Relaxed structures from a DFT study of interstitial H near the interface of amorphous Al2O3 on amorphous InGaZnO4

They can include metastable forms and reference structures, such as a clean host or a free molecule. Learned potentials proposed many of the starting structures, and made any amorphous part.

A periodic cell (Al104Ga40HIn40O316Zn40, charge -1), relaxed in HSE06:
541
Lattice="11 11 0 -11 11 0 0 0 25.6374" pbc="T T T"
O -3.416 9.46 0.225
O 7.577 9.464 0.218
O 0.273 9.901 0.22
O 0.263 20.904 0.235
Ga -2.688 3.752 0.298
Ga -2.684 14.75 0.298
In 2.594 3.951 0.483
In 2.59 14.949 0.481
O 5.704 7.202 0.644
Zn -4.092 11.222 0.633
Zn 6.922 11.231 0.65
O -5.274 7.19 0.728
Zn -7.44 11.532 0.661
Zn 3.552 11.548 0.663
In -1.588 9.068 1.038
O -2.01 5.316 1.094
In -7.419 7.507 1.074
In 3.584 7.517 1.058
O 1.4 7.704 1.116
Ga -5.305 16.314 1.062
O -2.018 16.326 1.085
Ga 5.69 16.301 1.076
O 1.374 18.702 1.145
In -1.597 20.065 1.052
In -0.042 6.127 1.153
O -5.156 14.232 1.167
O 5.827 14.213 1.171
In -0.048 17.125 1.158
O 3.843 5.398 1.285
O 3.836 16.385 1.297
O -1.913 2.673 1.601
Zn -0.004 2.881 1.605
O -7.664 9.808 1.593
O 3.344 9.809 1.576
O -7.935 13.207 1.623
O 3.058 13.207 1.636
O -1.903 13.683 1.61
Zn 0.005 13.879 1.613
O 0.397 0.954 1.72
O 0.401 11.946 1.72
Zn -9.541 9.633 1.825
Zn 1.465 9.642 1.812
O 0.925 4.464 2.184
O 0.917 15.471 2.193
O -5.182 11.286 2.313
O 5.813 11.282 2.323
O -1.341 7.531 2.516
O -2.185 10.56 2.469
O 8.793 10.571 2.465
O -1.361 18.537 2.541
Ga -5.18 13.107 2.552
Ga 5.803 13.104 2.566
O -4.627 5.538 2.875
Zn -2.564 5.801 2.94
O -4.619 16.575 2.856
Zn -2.558 16.802 2.933
O -6.732 7.687 3.087
O 4.288 7.697 3.07
Ga -0.625 11.284 3.075
Ga 10.359 11.293 3.065
Ga -8.143 13.022 3.418
Ga 2.839 13.013 3.432
Zn -2.155 2.861 3.502
O 0.415 9.714 3.483
In -6.732 9.866 3.467
In 4.263 9.87 3.46
Zn -2.141 13.86 3.512
O 0.388 20.721 3.481
O 1.066 6.702 3.707
O 1.038 17.703 3.738
O -3.83 13.052 3.803
O 7.159 13.054 3.813
Ga -0.248 7.968 3.942
O -6.39 13.666 3.865
O 4.593 13.655 3.883
Ga 1.353 4.86 3.966
Zn -6.003 15.673 3.966
Zn 4.975 15.667 3.982
Ga 1.336 15.859 3.979
Ga -0.267 18.978 3.972
In -3.62 10.9 4.1
In 7.365 10.902 4.111
O 2.901 11.339 4.125
O -8.078 11.353 4.116
O -1.695 4.542 4.26
Zn 2.885 7.103 4.265
In -5 7.313 4.28
In 6.013 7.327 4.285
O -1.702 15.55 4.264
Zn 2.858 18.108 4.272
O 1.652 2.993 4.364
O -4.967 9.372 4.382
O 6.015 9.381 4.404
O 1.631 13.991 4.36
O -0.898 1.461 4.462
O -0.884 12.445 4.476
O 3.212 5.168 4.559
O 3.194 16.168 4.58
O -3.118 6.881 4.993
Zn -9.396 10.217 4.997
Zn 1.608 10.169 5.03
O -3.114 17.909 5.021
O -8.064 8.835 5.116
O 2.963 8.816 5.13
O -2.251 10.053 5.464
O 8.721 10.058 5.482
Ga -5.291 13.4 5.488
Ga 5.691 13.397 5.504
O -4.83 15.205 5.516
O 6.154 15.2 5.533
Zn 0.134 2.935 5.665
O -0.376 8.099 5.736
Zn 0.127 13.935 5.671
O -0.377 19.116 5.774
O 0.859 4.893 5.888
In -2.758 4.986 5.949
O -4.422 11.868 5.914
O 6.552 11.863 5.924
O 0.843 15.888 5.9
In -2.765 16.011 5.952
O -5.977 6.835 6.106
O 5.044 6.835 6.116
In 2.791 4.011 6.362
In 2.776 15.034 6.394
In -2.355 8.215 6.538
In -1.244 11.519 6.464
In 9.729 11.548 6.451
O -10.261 10.747 6.641
O -6.851 13.317 6.572
O 4.126 13.318 6.588
In -2.358 19.234 6.587
Zn 0.272 6.528 6.713
O 0.81 10.723 6.719
Zn 0.273 17.519 6.748
In -7.203 8.27 6.928
In 3.859 8.287 6.936
O -1.279 2.613 7.024
O -1.269 13.574 7.031
Zn -8.232 11.92 7.121
Zn 2.73 11.929 7.117
O 1.495 2.51 7.19
O 1.489 13.514 7.179
O -6.843 10.383 7.271
O 4.133 10.388 7.296
Zn -5.377 5.395 7.353
O -1.618 6.297 7.355
Zn -5.376 16.391 7.372
O -1.622 17.299 7.372
O 1.72 7.684 7.615
In -4.655 10.797 7.629
O 1.708 18.672 7.62
In 6.356 10.82 7.663
O -3.578 4.423 7.778
O -3.938 8.801 7.767
O 7.032 8.817 7.803
O -3.58 15.423 7.779
Ga 0.753 20.272 7.782
Ga 0.813 9.301 7.917
O 3.982 4.489 7.99
O 3.996 15.485 8.019
O -2.574 11.399 8.12
O 8.429 11.427 8.132
In -2.917 13.538 8.487
In 8.084 13.559 8.514
O -0.872 9.044 8.646
O -4.909 12.88 8.645
O 6.079 12.872 8.633
Ga -6.569 13.722 8.555
Ga 4.413 13.699 8.55
O -0.907 20.054 8.608
In 0.23 3.05 8.788
In 0.236 13.983 8.807
Zn -2.472 5.522 9
O -6.808 8.301 8.981
O 4.183 8.323 9.031
Zn -2.452 16.494 9.01
O -9.069 9.912 9.094
O -7.627 12.186 9.113
O 3.326 12.157 9.128
Ga -7.137 10.188 9.176
Ga 3.874 10.217 9.188
O -5.079 6.107 9.251
O 5.895 6.116 9.26
O 1.964 9.756 9.354
O -0.028 12.062 9.546
O -0.088 1.173 9.616
O -1.566 3.819 9.634
Zn 2.23 7.582 9.583
In -4.727 8.144 9.593
In 6.281 8.139 9.64
O -1.572 14.768 9.615
O -5.296 10.351 9.728
Zn 2.212 18.77 9.728
O 5.688 10.379 9.784
In -1.632 10.886 9.937
O 1.655 3.897 10.018
In 9.352 10.931 9.967
Zn -9.347 11.565 10.033
O 1.695 14.831 9.979
Ga -1.026 7.888 10.144
Ga -1.045 18.905 10.114
O -2.701 7.069 10.211
Zn 1.659 11.485 10.181
O -2.704 18.053 10.208
Ga 4.672 16.274 10.297
Ga 4.684 5.306 10.36
O 0.462 6.891 10.396
O 4.548 14.406 10.366
O -6.493 14.455 10.364
O 0.441 17.914 10.355
Zn -4.84 12.168 10.525
Zn 6.123 12.241 10.55
O -2.889 12.457 10.575
O 8.07 12.518 10.568
O 3.166 17.308 10.718
O 3.199 6.427 10.776
Ga 2.872 3.011 11.177
Ga 2.894 13.984 11.172
O -8.052 8.956 11.268
O -1.24 9.364 11.296
O -1.296 20.372 11.277
In 1.238 16.315 11.51
In 1.173 5.292 11.616
In -1.797 2.839 11.717
O -8.825 12.389 11.672
O 2.195 12.396 11.744
In -1.825 13.822 11.716
Ga -6.851 7.514 11.895
O 3.346 9.365 11.883
O 5.435 5.942 12.017
O -5.587 5.978 11.982
Zn -3.478 6.254 11.955
Ga 4.199 7.525 11.99
O 5.862 8.495 11.958
O -5.265 8.595 12.007
Zn -3.471 17.273 11.961
O 5.243 12.209 12.239
O -5.647 12.274 12.225
O -0.059 14.706 12.151
O -0.006 3.589 12.296
O -2.861 4.516 12.391
Zn 4.965 10.33 12.421
O -2.851 15.533 12.394
O 2.836 4.236 12.525
O 2.85 15.219 12.5
Zn -5.984 10.423 12.649
O -0.919 1.061 12.763
O -0.822 12.145 12.824
Ga 0.893 1.312 12.974
Ga -8.746 9.224 12.959
Ga -1.229 8.911 13.086
Ga 0.997 12.302 13.123
Ga -1.227 19.94 13.084
O -2.745 7.756 13.15
O -2.729 18.766 13.199
O 0.527 19.285 13.328
Zn 4.359 4.898 13.427
O 0.53 8.262 13.436
Ga 2.259 9.114 13.376
H -7.377 10.293 13.359
Zn 4.387 15.846 13.373
O 3.263 7.345 13.531
O 3.262 18.653 13.505
O 0.53 5.589 13.628
O 0.656 16.604 13.591
Ga -4.34 8.452 13.739
Ga 5.94 13.017 13.697
Ga -5 13.089 13.693
Ga 6.66 8.434 13.764
O -9.592 10.688 13.812
O -3.147 13.236 13.818
O 7.783 13.168 13.775
Al 0.035 15.014 13.891
O 1.53 10.767 13.976
O 5.894 14.826 13.987
O -5.089 14.884 14.02
Al -3.231 4.047 14.053
Al 0.089 3.952 14.099
O -4.522 10.24 14.084
O 6.223 10.184 14.087
Al -3.195 15.098 14.069
O 1.024 2.454 14.357
O 1.034 13.645 14.354
O -1.496 9.933 14.558
O 9.497 9.93 14.595
Al 0.675 18.005 14.558
Al 0.617 6.949 14.653
O -1.555 3.769 14.842
In -1.634 12.064 14.797
In 9.293 12.06 14.784
O -1.479 14.939 14.839
O -3.525 5.578 15.021
O -3.514 16.596 15.049
O 3.072 9.206 15.142
O -5.267 7.633 15.197
O 5.747 7.594 15.228
O 4.142 16.713 15.241
Al -7.369 7.497 15.262
Al 3.62 7.481 15.344
O 4.128 5.676 15.359
O -5.589 12.471 15.383
O 5.314 12.455 15.386
O -7.867 9.288 15.513
Al -9.209 10.451 15.51
O -0.769 18.248 15.534
O -0.827 7.232 15.605
O 1.956 6.724 15.731
Al 1.94 10.437 15.724
Al 6.172 10.927 15.689
Al -4.657 10.982 15.663
O 1.989 17.777 15.666
Al -5.167 5.708 15.794
Al -5.162 16.68 15.825
O 3.094 3.351 15.86
O 3.083 14.438 15.873
Al -1.193 8.978 16.019
Al -2.305 17.485 16.025
Al -1.154 19.961 16.047
Al 1.428 2.466 16.111
O 0.689 4.226 16.052
Al 2.463 5.007 16.092
Al -2.401 6.505 16.091
Al 1.408 13.562 16.127
Al 2.479 16.09 16.122
O 7.817 11.307 16.223
O -3.046 11.333 16.264
O -8.778 11.894 16.346
O 2.239 12.025 16.328
O 8.221 8.222 16.382
O -2.831 8.272 16.35
O 0.422 9.682 16.414
O -0.455 12.915 16.417
Al -6.365 13.744 16.439
Al 4.599 13.772 16.429
O 0.726 15.299 16.382
O 0.463 20.668 16.408
O -0.474 1.85 16.461
Al -1.182 3.549 16.664
O -5.396 9.82 16.737
Al -1.126 14.618 16.681
O 5.526 9.731 16.799
O -5.235 15.097 16.786
O 5.748 15.126 16.755
Al -4.523 8.237 16.947
Al 6.53 8.202 16.934
Al -7.047 9.402 17.076
O -2.059 5.127 17.186
O -6.935 7.656 17.244
O 8.069 13.803 17.242
O -2.894 13.851 17.219
O -2.045 16.177 17.202
O -4.299 6.397 17.33
O 3.929 7.653 17.29
O -4.359 17.381 17.376
Al -3.715 4.329 17.613
Al -3.694 15.36 17.619
O 2.705 10.16 17.683
Al 4.17 9.299 17.839
Al 7.901 12.146 17.778
Al -3.033 12.213 17.792
O 2.508 5.196 17.859
O -6.706 12.922 17.947
O 4.303 12.943 17.939
O 2.62 16.304 17.879
O -8.191 10.188 18.025
O 1.544 2.557 18.066
Al 0.944 9.591 18.127
O 1.546 13.572 18.119
Al 1.041 20.594 18.134
Al -8.346 12.028 18.219
Al 2.629 12.063 18.168
Al 2.711 6.864 18.335
Al 2.868 17.961 18.393
O -0.67 3.506 18.494
O -0.702 14.507 18.53
Al 1.172 15.365 18.515
O 1.419 18.936 18.537
O 1.359 7.942 18.561
O -0.806 9.105 18.65
O 6.484 11.532 18.642
O -4.484 11.608 18.605
O -0.764 20.095 18.599
Al -0.113 1.784 18.669
Al 1.156 4.288 18.659
O -4.223 8.521 18.691
O 6.74 8.493 18.712
Al -0.094 12.822 18.746
O -1.666 11.831 18.827
O 9.32 11.814 18.764
O 0.127 5.733 18.926
O -10.154 11.215 18.872
O 0.876 11.218 18.873
O 0.117 16.759 18.875
Al -3.79 6.819 19.14
Al -1.547 5.04 19.213
Al -1.525 16.061 19.225
Al -3.775 17.787 19.152
O -3.532 4.736 19.322
O -2.051 6.821 19.304
Al -0.31 7.433 19.292
O -3.515 15.767 19.332
Al -0.267 18.442 19.278
O -2.041 17.85 19.351
Al 5.123 12.511 19.477
Al -5.873 12.556 19.501
O 4.542 9.346 19.622
Al -4.651 10.054 19.634
Al -1.577 10.291 19.708
Al 9.504 10.302 19.665
Al 6.383 9.968 19.786
O 3.461 6.737 19.937
O -6.301 9.34 19.893
O 3.36 11.875 19.884
O -7.642 11.956 19.972
O 3.508 17.782 20.01
O 1.901 4.231 20.349
O -5.022 6.41 20.345
O 1.885 15.276 20.306
O 5.959 6.403 20.352
O 0.452 1.929 20.471
O -3.091 10.045 20.506
O 8.002 10.159 20.493
O 0.453 12.915 20.511
O 5.983 13.815 20.458
O -5.008 13.861 20.455
Al 4.847 7.771 20.727
Al -10.025 11.205 20.751
Al 0.937 11.191 20.762
Al 6.159 15.649 20.785
Al -4.832 15.652 20.795
O -1.242 4.706 20.948
Al -6.09 7.813 20.868
O -8.935 9.766 20.883
O 2.042 9.754 20.853
Al -7.238 10.463 20.929
Al 3.743 10.46 20.942
O -5.334 11.427 20.874
O 5.584 11.357 20.88
O 0.093 7.474 21.018
O -1.22 15.721 20.953
O 0.139 18.48 21.005
Al 2.955 5.48 21.058
O -0.618 10.409 21.134
Al 2.954 16.495 21.053
O -0.567 21.4 21.115
O 6.195 8.797 21.448
Al 1.323 2.998 21.491
Al 1.325 14.051 21.451
O 4.379 4.599 21.656
O 4.385 15.594 21.652
Al 0.051 5.777 21.811
Al 1.651 8.167 21.777
Al -4.391 12.695 21.818
Al 6.599 12.674 21.81
Al 0.069 16.788 21.809
Al 1.692 19.163 21.8
O -4.778 8.554 21.893
O 3.615 8.25 21.994
O 1.824 6.285 22.144
O -7.428 8.198 22.093
Al 7.597 9.623 22.123
Al -3.434 9.574 22.177
O -2.726 13.354 22.247
O 1.82 17.256 22.17
O -3.823 4.867 22.318
O 8.258 13.355 22.251
O -3.796 15.873 22.306
Al -2.14 4.208 22.398
Al -2.112 15.207 22.398
O -8.296 13.461 22.528
O 2.693 13.459 22.488
O 0.454 3.991 22.632
O 0.998 11.428 22.568
O -9.992 11.476 22.559
O 0.445 14.978 22.635
O -7.097 10.934 22.743
O 3.864 10.938 22.746
Al -0.411 10.223 22.907
Al -6.844 14.38 22.918
Al 4.147 14.372 22.909
Al -0.388 21.237 22.887
O -1.934 9.07 23.026
O 9.055 9.076 22.989
O -3.984 11.108 23.042
O 7.004 11.112 22.999
O -1.219 5.932 23.092
O -5.366 13.439 23.128
O 5.605 13.387 23.125
O -1.201 16.944 23.093
O 0.763 8.837 23.279
Al -8.503 11.839 23.302
Al 2.468 11.86 23.302
O 0.755 19.848 23.292
O 5.051 6.472 23.611
Al 4.156 7.93 23.622
Al -4.419 5.768 23.733
Al -6.839 7.914 23.688
Al -5.631 10.8 23.737
Al 5.356 10.851 23.712
Al -4.408 16.767 23.712
O -5.979 6.431 23.755
Al -1.726 7.451 23.778
Al -1.709 18.466 23.758
Al -2.317 12.704 23.86
Al 8.696 12.717 23.861
O -1.68 3.538 24.199
O 5.37 9.145 24.231
O -1.015 11.529 24.198
O 9.99 11.527 24.183
O -1.682 14.542 24.202
O -3.406 18.168 24.19
Al 0.107 3.92 24.32
O -3.399 7.135 24.267
Al 0.105 14.922 24.322
O -5.699 9.15 24.398
O -6.927 14.494 24.683
O 4.061 14.465 24.677
O 2.84 8.05 24.757
O 2.816 19.032 24.801
Al 1.05 8.382 25.007
O -8.846 11.517 24.96
O 2.151 11.537 24.962
Al 5.719 13.647 25.018
Al -5.278 13.653 25.014
Al 1.039 19.384 25.023
O -4.297 4.593 25.112
O -4.295 15.626 25.106
O 1.003 5.118 25.222
O -0.718 7.645 25.233
Al -4.452 8.201 25.227
Al 6.557 8.222 25.177
O -5.801 11.828 25.204
O 5.199 11.81 25.213
O -3.492 12.969 25.183
O 7.504 12.952 25.174
O 0.999 16.118 25.23
O -0.737 18.656 25.236
O 0.581 2.558 25.323
O 0.581 13.562 25.329
Al 0.445 0.732 25.484
Al 0.439 11.737 25.484
